Relaxed structures: P-3m1 ZrSe2(0001) on P42/mnm TiO2(110)

6 cells of ZrSe2(0001) on 4 of TiO2(110), with [1-100] along [1-10]; the film is strained by +3.9% and −1.3% in the plane and −0.2% along its normal. The learned potential PET-MAD placed the film on the substrate, for up to three pairs of terminations. DFT then relaxed up to 6 Å on each side of the interface, with the rest of the substrate held and the rest of the film rigid, and the same atoms of each slab alone.

The interface (96 O, 48 Se, 48 Ti and 24 Zr atoms), relaxed in r2SCAN+rVV10:
216
Lattice="0 6.4877 0 -11.8296 0 0 0 0 56" pbc="T T F"
O -11.819 6.484 6.685
O -8.862 6.484 6.685
O -5.905 6.484 6.685
O -2.947 6.484 6.685
Ti -10.333 0.003 7.747
Ti -7.375 0.003 7.747
Ti -4.418 0.003 7.747
Ti -1.461 0.003 7.747
O -10.346 2.026 7.813
O -7.389 2.026 7.813
O -4.431 2.026 7.813
O -1.474 2.026 7.813
O -10.345 4.46 7.819
O -7.387 4.46 7.819
O -4.43 4.46 7.819
O -1.473 4.46 7.819
Ti -11.826 3.245 8.141
Ti -8.869 3.245 8.141
Ti -5.911 3.245 8.141
Ti -2.954 3.245 8.141
O -8.872 0.003 9.224
O -5.915 0.003 9.224
O -2.957 0.003 9.224
O 0 0.003 9.224
O -8.872 3.242 9.938
O -5.915 3.242 9.938
O -2.957 3.242 9.938
O 0 3.242 9.938
Ti -11.818 6.487 11.076
Ti -8.861 6.487 11.076
Ti -5.903 6.487 11.076
Ti -2.946 6.487 11.076
O -10.351 1.298 11.185
O -7.394 1.298 11.185
O -4.436 1.298 11.185
O -1.479 1.298 11.185
O -10.352 5.187 11.184
O -7.394 5.187 11.184
O -4.437 5.187 11.184
O -1.48 5.187 11.184
Ti -10.351 3.243 11.296
Ti -7.394 3.243 11.296
Ti -4.437 3.243 11.296
Ti -1.479 3.243 11.296
O -8.872 3.244 12.472
O -5.915 3.244 12.472
O -2.957 3.244 12.472
O 0 3.244 12.472
O -8.872 0 13.176
O -5.915 0 13.176
O -2.957 0 13.176
O 0 0 13.176
Ti -10.351 0 14.446
Ti -7.394 0 14.446
Ti -4.436 0 14.446
Ti -1.479 0 14.446
O -10.351 1.974 14.446
O -7.394 1.974 14.446
O -4.436 1.974 14.446
O -1.479 1.974 14.446
Ti -8.872 3.244 14.446
Ti -5.915 3.244 14.446
Ti -2.957 3.244 14.446
Ti 0 3.244 14.446
O -10.351 4.514 14.446
O -7.394 4.514 14.446
O -4.436 4.514 14.446
O -1.479 4.514 14.446
O -8.872 0 15.716
O -5.915 0 15.716
O -2.957 0 15.716
O 0 0 15.716
O -8.872 3.244 16.42
O -5.915 3.244 16.42
O -2.957 3.244 16.42
O 0 3.244 16.42
Ti -8.872 0 17.69
Ti -5.915 0 17.69
Ti -2.957 0 17.69
Ti 0 0 17.69
O -10.351 1.27 17.69
O -7.394 1.27 17.69
O -4.436 1.27 17.69
O -1.479 1.27 17.69
Ti -10.351 3.244 17.69
Ti -7.394 3.244 17.69
Ti -4.436 3.244 17.69
Ti -1.479 3.244 17.69
O -10.351 5.218 17.69
O -7.394 5.218 17.69
O -4.436 5.218 17.69
O -1.479 5.218 17.69
O -8.872 3.244 18.96
O -5.915 3.244 18.96
O -2.957 3.244 18.96
O 0 3.244 18.96
O -8.872 0 19.664
O -5.915 0 19.664
O -2.957 0 19.664
O 0 0 19.664
Ti -10.351 6.408 20.849
O -10.351 1.944 20.941
O -7.395 1.944 20.938
O -4.436 1.944 20.935
O -1.478 1.944 20.938
O -10.351 4.537 20.923
O -7.391 4.537 20.927
O -4.436 4.537 20.931
O -1.482 4.537 20.927
Ti -7.393 6.412 20.85
Ti -4.436 6.414 20.851
Ti -1.479 6.411 20.85
Ti -8.872 3.181 21.03
Ti -5.915 3.183 21.033
Ti -2.958 3.182 21.033
Ti -0.001 3.18 21.03
O -8.872 6.476 22.209
O -5.915 6.486 22.211
O -2.958 6.486 22.211
O 0 6.476 22.209
O -5.914 3.239 22.886
O -2.959 3.238 22.886
O -8.872 3.26 22.881
O -0.001 3.259 22.881
Ti -8.873 0.006 24.015
Ti -5.916 0.003 24.019
Ti -2.958 0.002 24.019
Ti 0 0.006 24.016
O -10.352 1.222 24.291
O -7.396 1.222 24.313
O -4.437 1.222 24.337
O -1.478 1.222 24.314
Ti -7.395 3.249 24.348
Ti -1.481 3.249 24.348
Ti -10.353 3.253 24.345
O -10.352 5.274 24.346
O -7.394 5.274 24.326
O -4.437 5.273 24.31
O -1.48 5.273 24.325
Ti -4.438 3.247 24.354
O -8.874 3.216 25.409
O 0 3.217 25.409
O -5.918 3.267 25.416
O -2.957 3.268 25.416
Se -10.373 1.533 27.918
Se -6.427 1.523 27.924
Se -2.489 1.523 27.924
Se -4.457 4.806 27.95
Se -8.394 4.821 27.951
Se -0.522 4.821 27.951
Zr -8.4 2.599 29.444
Zr -0.516 2.599 29.444
Zr -4.458 2.597 29.452
Zr -10.373 5.846 29.497
Zr -6.428 5.841 29.507
Zr -2.488 5.841 29.508
Se -8.404 0.435 31.03
Se -4.458 0.43 31.035
Se -0.511 0.435 31.03
Se -10.373 3.643 31
Se -6.432 3.639 31.008
Se -2.484 3.638 31.008
Se -10.371 1.443 34.062
Se -6.428 1.443 34.062
Se -2.485 1.443 34.062
Se -8.4 4.686 34.062
Se -4.456 4.686 34.062
Se -0.513 4.686 34.062
Zr -8.399 2.505 35.61
Zr -4.455 2.505 35.61
Zr -0.512 2.505 35.61
Zr -10.37 5.749 35.61
Zr -6.427 5.749 35.61
Zr -2.484 5.749 35.61
Se -8.399 0.323 37.158
Se -4.456 0.323 37.158
Se -0.513 0.323 37.158
Se -10.371 3.567 37.158
Se -6.428 3.567 37.158
Se -2.485 3.567 37.158
Se -10.371 1.443 40.243
Se -6.428 1.443 40.243
Se -2.485 1.443 40.243
Se -8.4 4.686 40.243
Se -4.456 4.686 40.243
Se -0.513 4.686 40.243
Zr -8.399 2.505 41.791
Zr -4.455 2.505 41.791
Zr -0.512 2.505 41.791
Zr -10.37 5.749 41.791
Zr -6.427 5.749 41.791
Zr -2.484 5.749 41.791
Se -8.399 0.323 43.339
Se -4.456 0.323 43.339
Se -0.513 0.323 43.339
Se -10.371 3.567 43.339
Se -6.428 3.567 43.339
Se -2.485 3.567 43.339
Se -10.373 1.376 46.35
Se -6.43 1.376 46.35
Se -2.487 1.376 46.35
Se -8.402 4.62 46.35
Se -4.458 4.62 46.35
Se -0.515 4.62 46.35
Zr -8.405 2.422 47.887
Zr -4.462 2.422 47.887
Zr -0.518 2.422 47.887
Zr -10.377 5.666 47.887
Zr -6.433 5.666 47.887
Zr -2.49 5.666 47.887
Se -8.401 0.241 49.43
Se -4.458 0.241 49.43
Se -0.515 0.241 49.43
Se -10.373 3.485 49.43
Se -6.43 3.485 49.43
Se -2.486 3.485 49.43

The strained slab of P-3m1 ZrSe2(0001) alone (48 Se and 24 Zr atoms), relaxed in r2SCAN+rVV10:
72
Lattice="0 6.4877 0 -11.8296 0 0 0 0 34.56" pbc="T T F"
Se -10.371 1.54 6.551
Se -6.428 1.54 6.551
Se -2.485 1.54 6.551
Se -8.399 4.784 6.551
Se -4.456 4.784 6.551
Se -0.513 4.784 6.551
Zr -8.398 2.592 8.09
Zr -4.455 2.592 8.09
Zr -0.511 2.592 8.09
Zr -10.369 5.836 8.09
Zr -6.426 5.836 8.09
Zr -2.483 5.836 8.09
Se -8.398 0.407 9.627
Se -4.455 0.407 9.627
Se -0.512 0.407 9.627
Se -10.37 3.65 9.627
Se -6.426 3.65 9.627
Se -2.483 3.65 9.627
Se -10.363 1.447 12.642
Se -6.42 1.447 12.642
Se -2.477 1.447 12.642
Se -8.391 4.691 12.642
Se -4.448 4.691 12.642
Se -0.505 4.691 12.642
Zr -8.39 2.509 14.19
Zr -4.447 2.509 14.19
Zr -0.504 2.509 14.19
Zr -10.362 5.753 14.19
Zr -6.419 5.753 14.19
Zr -2.475 5.753 14.19
Se -8.391 0.327 15.737
Se -4.448 0.327 15.737
Se -0.505 0.327 15.737
Se -10.363 3.571 15.737
Se -6.419 3.571 15.737
Se -2.476 3.571 15.737
Se -10.363 1.447 18.822
Se -6.42 1.447 18.822
Se -2.477 1.447 18.822
Se -8.391 4.691 18.822
Se -4.448 4.691 18.822
Se -0.505 4.691 18.822
Zr -8.39 2.509 20.37
Zr -4.447 2.509 20.37
Zr -0.504 2.509 20.37
Zr -10.362 5.753 20.37
Zr -6.419 5.753 20.37
Zr -2.475 5.753 20.37
Se -8.391 0.327 21.918
Se -4.448 0.327 21.918
Se -0.505 0.327 21.918
Se -10.363 3.571 21.918
Se -6.419 3.571 21.918
Se -2.476 3.571 21.918
Se -10.365 1.381 24.93
Se -6.422 1.381 24.93
Se -2.478 1.381 24.93
Se -8.393 4.625 24.93
Se -4.45 4.625 24.93
Se -0.507 4.625 24.93
Zr -8.397 2.427 26.466
Zr -4.453 2.427 26.466
Zr -0.51 2.427 26.466
Zr -10.368 5.671 26.466
Zr -6.425 5.671 26.466
Zr -2.482 5.671 26.466
Se -8.393 0.245 28.009
Se -4.45 0.245 28.009
Se -0.507 0.245 28.009
Se -10.365 3.489 28.009
Se -6.421 3.489 28.009
Se -2.478 3.489 28.009
